Relaxed structures: P-3m1 MgAl2C2(10-11) on I4/mmm Ca4As2O(001)

4 cells of MgAl2C2(10-11) on 4 of Ca4As2O(001), with [1-210] along [1-10]; the film is strained by −0.8% and −4.8% in the plane and +3.0% along its normal. The learned potential PET-MAD placed the film on the substrate, for up to three pairs of terminations. DFT then relaxed up to 6 Å on each side of the interface, with the rest of the substrate held and the rest of the film rigid, and the same atoms of each slab alone.

The interface (56 Al, 24 As, 56 C, 48 Ca, 28 Mg and 12 O atoms), relaxed in r2SCAN+rVV10:
224
Lattice="4.5304 4.5304 0 -9.0607 9.0607 0 0 0 53.76" pbc="T T F"
Ca 0.002 0.004 6.774
Ca -4.529 4.535 6.774
Ca 0.002 4.535 6.774
Ca -4.529 9.065 6.774
As 2.263 2.263 7.179
As -2.268 6.793 7.179
As 2.263 6.793 7.179
As -2.268 11.324 7.179
O -0.001 4.529 9.244
O 4.53 4.529 9.244
O -4.531 9.06 9.244
O -0.001 9.06 9.244
Ca -0.003 2.265 9.294
Ca -2.268 4.53 9.291
Ca 2.263 4.53 9.291
Ca -4.533 6.796 9.294
Ca -0.003 6.795 9.294
Ca -6.798 9.061 9.291
Ca -2.268 9.061 9.291
Ca -4.533 11.326 9.294
As -2.265 2.265 11.392
As 2.265 2.265 11.392
As -6.796 6.796 11.392
As -2.265 6.796 11.392
Ca 0 0 11.921
Ca -4.53 4.53 11.921
Ca 0 4.53 11.921
Ca -4.53 9.061 11.921
Ca -2.265 2.265 14.337
Ca 2.265 2.265 14.337
Ca -6.795 6.795 14.337
Ca -2.265 6.796 14.337
As 0 0 14.866
As -4.53 4.53 14.866
As 0 4.53 14.866
As -4.53 9.061 14.866
O -2.265 2.265 16.969
Ca 0 2.265 16.969
O 2.265 2.265 16.969
Ca -2.265 4.53 16.969
Ca 2.265 4.53 16.969
O -6.795 6.795 16.969
Ca -4.53 6.796 16.969
O -2.265 6.796 16.969
Ca 0 6.795 16.969
Ca -6.795 9.061 16.969
Ca -2.265 9.061 16.969
Ca -4.53 11.326 16.969
As 0 0 19.071
As -4.53 4.53 19.071
As 0 4.53 19.071
As -4.53 9.061 19.071
Ca -2.265 2.265 19.6
Ca 2.265 2.265 19.6
Ca -6.795 6.795 19.6
Ca -2.265 6.796 19.6
Ca 0 0 22.016
Ca -4.53 4.53 22.016
Ca 0 4.53 22.016
Ca -4.53 9.061 22.016
As -2.265 2.265 22.545
As 2.265 2.265 22.545
As -6.795 6.795 22.545
As -2.265 6.796 22.545
O 0.006 4.537 24.477
O -4.537 9.055 24.476
Ca -0.02 2.285 24.588
Ca -2.237 4.547 24.63
Ca 0.02 6.778 24.587
Ca -6.778 9.041 24.587
Ca -2.285 9.081 24.588
Ca -4.546 11.298 24.63
O -4.523 4.536 24.665
Ca 2.247 4.545 24.662
O 4.525 4.523 24.665
Ca -4.544 6.814 24.662
As -2.258 2.329 26.721
As -2.328 11.319 26.721
As 2.183 2.264 26.759
As -2.263 6.878 26.76
Ca -0.005 8.853 27.077
Ca -8.853 9.067 27.077
Ca 0.077 4.348 27.535
Ca -4.347 8.985 27.537
Al 1.425 2.003 29.256
Al -2 7.639 29.256
Mg -2.4 2.973 29.442
Mg -2.97 11.463 29.442
Al 3.595 4.197 29.807
Al -4.194 5.47 29.806
C -0.151 8.133 29.86
C -8.129 9.215 29.86
C -0.041 3.378 29.968
C -3.376 9.105 29.969
C -2.457 6.056 30.256
C -6.053 11.521 30.256
Mg -0.174 5.702 30.379
Mg -5.699 9.238 30.38
C 2.248 5.539 30.46
C -5.536 6.816 30.459
Al -0.623 1.851 31.059
Al 1.578 3.8 31.111
Al -3.797 7.485 31.111
Al -1.848 9.686 31.059
Al 0.052 7.952 31.973
Al -7.949 9.012 31.973
Al -2.241 5.596 32.108
Al -5.593 11.306 32.107
C -0.489 6.186 32.798
C -6.183 9.553 32.798
C -2.815 3.926 32.892
Mg 1.862 6.018 32.858
Mg -6.014 7.203 32.858
C -3.922 11.879 32.892
C -0.252 1.414 32.977
C -1.411 9.315 32.977
C 1.944 3.668 33.102
Mg -0.405 3.778 33.142
C -3.666 7.119 33.102
Mg -3.774 9.47 33.142
Al 1.487 1.893 33.76
Al 3.735 4.196 33.764
Al -4.194 5.328 33.764
Al -1.891 7.576 33.76
Al -2.534 3.636 34.803
Al -0.217 5.919 34.78
Al -5.914 9.283 34.779
Al -3.631 11.599 34.803
C -0.755 4.161 35.517
C 1.51 6.426 35.517
C -6.418 7.559 35.517
C -4.153 9.824 35.517
Mg -0.63 1.766 35.632
Mg 1.635 4.031 35.632
Mg -4.028 7.429 35.632
Mg -1.763 9.694 35.632
C -3.906 5.035 35.748
C -1.641 7.301 35.748
C -7.304 10.698 35.748
C -5.038 12.963 35.748
Al -2.152 5.55 36.477
Al 0.113 7.815 36.477
Al -7.815 8.948 36.477
Al -5.55 11.213 36.477
Al -0.451 3.854 37.467
Al 1.814 6.119 37.467
Al -6.114 7.251 37.467
Al -3.849 9.517 37.467
C -0.964 2.105 38.197
C 1.301 4.37 38.197
C -4.362 7.768 38.197
C -2.097 10.033 38.197
Mg 1.426 1.975 38.312
Mg 3.691 4.24 38.312
Mg -4.237 5.372 38.312
Mg -1.972 7.638 38.312
C -1.849 5.244 38.428
C 0.416 7.509 38.428
C -7.512 8.642 38.428
C -5.247 10.907 38.428
Al -2.361 3.494 39.157
Al -0.096 5.759 39.157
Al -5.758 9.156 39.157
Al -3.493 11.422 39.157
Al -0.66 1.797 40.148
Al 1.605 4.062 40.148
Al -4.058 7.46 40.148
Al -1.792 9.725 40.148
C 1.092 2.313 40.878
C 3.357 4.579 40.878
C -4.571 5.711 40.878
C -2.306 7.976 40.878
Mg -2.181 5.581 40.992
Mg 0.085 7.846 40.992
Mg -7.843 8.979 40.992
Mg -5.578 11.244 40.992
C -2.058 3.188 41.109
C 0.207 5.453 41.109
C -5.456 8.851 41.109
C -3.191 11.116 41.109
Al -0.304 3.702 41.838
Al 1.961 5.968 41.838
Al -5.967 7.1 41.838
Al -3.702 9.365 41.838
Al 1.369 2.029 42.845
Al 3.635 4.294 42.845
Al -4.293 5.427 42.845
Al -2.028 7.692 42.845
C -2.526 5.925 43.527
C -0.26 8.19 43.527
C -8.188 9.323 43.527
C -5.923 11.588 43.527
Mg -2.408 3.543 43.619
Mg -0.143 5.809 43.619
Mg -5.806 9.206 43.619
Mg -3.541 11.471 43.619
C -0.019 3.418 43.793
C 2.246 5.683 43.793
C -5.682 6.815 43.793
C -3.417 9.081 43.793
Al -0.563 1.695 44.586
Al 1.702 3.961 44.586
Al -3.961 7.358 44.586
Al -1.696 9.623 44.586
Al -2.19 5.587 45.451
Al 0.075 7.852 45.451
Al -7.853 8.984 45.451
Al -5.588 11.249 45.451
C -2.798 3.93 46.279
C -0.533 6.195 46.279
C -6.196 9.593 46.279
C -3.93 11.858 46.279
C -0.281 1.412 46.56
C 1.984 3.678 46.56
Mg -0.471 3.873 46.568
Mg 1.794 6.138 46.568
C -3.679 7.075 46.56
Mg -6.134 7.271 46.568
C -1.414 9.341 46.56
Mg -3.869 9.536 46.568
Al 1.538 1.857 47.032
Al 3.803 4.122 47.032
Al -4.125 5.255 47.032
Al -1.86 7.52 47.032

The strained slab of P-3m1 MgAl2C2(10-11) alone (56 Al, 56 C and 28 Mg atoms), relaxed in r2SCAN+rVV10:
140
Lattice="4.5304 4.5304 0 -9.0607 9.0607 0 0 0 30.72" pbc="T T F"
Al 1.32 2.08 6.636
Al 3.586 4.345 6.636
Al -4.343 5.478 6.636
Al -2.077 7.743 6.636
Mg -2.33 3.467 7.11
Mg -0.065 5.732 7.11
C -2.518 5.919 7.109
C -0.253 8.184 7.109
Mg -5.728 9.13 7.11
C -8.181 9.316 7.109
Mg -3.462 11.395 7.11
C -5.916 11.582 7.109
C -0.01 3.41 7.386
C 2.255 5.676 7.386
C -5.673 6.808 7.386
C -3.408 9.073 7.386
Al -0.617 1.753 8.21
Al 1.648 4.018 8.21
Al -4.015 7.416 8.21
Al -1.75 9.681 8.21
Al -2.24 5.64 9.089
Al 0.025 7.905 9.089
Al -7.903 9.038 9.089
Al -5.637 11.303 9.089
C -2.792 3.927 9.885
C -0.527 6.192 9.885
C -6.189 9.59 9.885
C -3.924 11.855 9.885
C -0.28 1.415 10.128
C 1.985 3.68 10.128
Mg -0.4 3.801 10.06
Mg 1.865 6.066 10.06
C -3.678 7.077 10.128
Mg -6.062 7.199 10.06
C -1.413 9.343 10.128
Mg -3.797 9.464 10.06
Al 1.486 1.914 10.822
Al 3.751 4.179 10.822
Al -4.177 5.311 10.822
Al -1.912 7.577 10.822
Al -2.507 3.644 11.841
Al -0.242 5.909 11.841
Al -5.905 9.307 11.841
Al -3.639 11.572 11.841
C -0.752 4.157 12.562
C 1.513 6.422 12.562
C -6.415 7.555 12.562
C -4.15 9.82 12.562
Mg -0.627 1.761 12.676
Mg 1.638 4.027 12.676
Mg -4.025 7.424 12.676
Mg -1.76 9.69 12.676
C -3.903 5.031 12.793
C -1.637 7.296 12.793
C -7.3 10.694 12.793
C -5.035 12.959 12.793
Al -2.149 5.545 13.522
Al 0.117 7.811 13.522
Al -7.812 8.943 13.522
Al -5.546 11.209 13.522
Al -0.448 3.849 14.512
Al 1.817 6.114 14.512
Al -6.111 7.247 14.512
Al -3.845 9.512 14.512
C -0.961 2.1 15.242
C 1.304 4.365 15.242
C -4.359 7.763 15.242
C -2.094 10.028 15.242
Mg 1.429 1.97 15.357
Mg 3.694 4.235 15.357
Mg -4.234 5.368 15.357
Mg -1.969 7.633 15.357
C -1.846 5.24 15.473
C 0.419 7.505 15.473
C -7.509 8.638 15.473
C -5.244 10.903 15.473
Al -2.357 3.489 16.202
Al -0.092 5.754 16.202
Al -5.755 9.152 16.202
Al -3.49 11.417 16.202
Al -0.657 1.793 17.192
Al 1.609 4.058 17.192
Al -4.054 7.456 17.192
Al -1.789 9.721 17.192
C 1.095 2.309 17.922
C 3.361 4.574 17.922
C -4.568 5.707 17.922
C -2.303 7.972 17.922
Mg -2.177 5.577 18.037
Mg 0.088 7.842 18.037
Mg -7.84 8.975 18.037
Mg -5.575 11.24 18.037
C -2.055 3.183 18.153
C 0.21 5.449 18.153
C -5.453 8.846 18.153
C -3.188 11.112 18.153
Al -0.301 3.698 18.882
Al 1.964 5.963 18.882
Al -5.964 7.096 18.882
Al -3.699 9.361 18.882
Al 1.373 2.025 19.889
Al 3.638 4.29 19.889
Al -4.29 5.423 19.889
Al -2.025 7.688 19.889
C -2.522 5.921 20.572
C -0.257 8.186 20.572
C -8.185 9.318 20.572
C -5.92 11.584 20.572
Mg -2.405 3.539 20.663
Mg -0.14 5.804 20.663
Mg -5.803 9.202 20.663
Mg -3.538 11.467 20.663
C -0.016 3.413 20.837
C 2.249 5.678 20.837
C -5.679 6.811 20.837
C -3.414 9.076 20.837
Al -0.56 1.691 21.631
Al 1.705 3.956 21.631
Al -3.958 7.354 21.631
Al -1.693 9.619 21.631
Al -2.187 5.582 22.495
Al 0.078 7.848 22.495
Al -7.85 8.98 22.495
Al -5.585 11.245 22.495
C -2.795 3.925 23.324
C -0.529 6.19 23.324
C -6.192 9.588 23.324
C -3.927 11.853 23.324
C -0.278 1.408 23.604
C 1.987 3.673 23.604
Mg -0.468 3.869 23.613
Mg 1.797 6.134 23.613
C -3.676 7.071 23.604
Mg -6.131 7.267 23.613
C -1.411 9.336 23.604
Mg -3.866 9.532 23.613
Al 1.541 1.853 24.076
Al 3.806 4.118 24.076
Al -4.122 5.251 24.076
Al -1.857 7.516 24.076
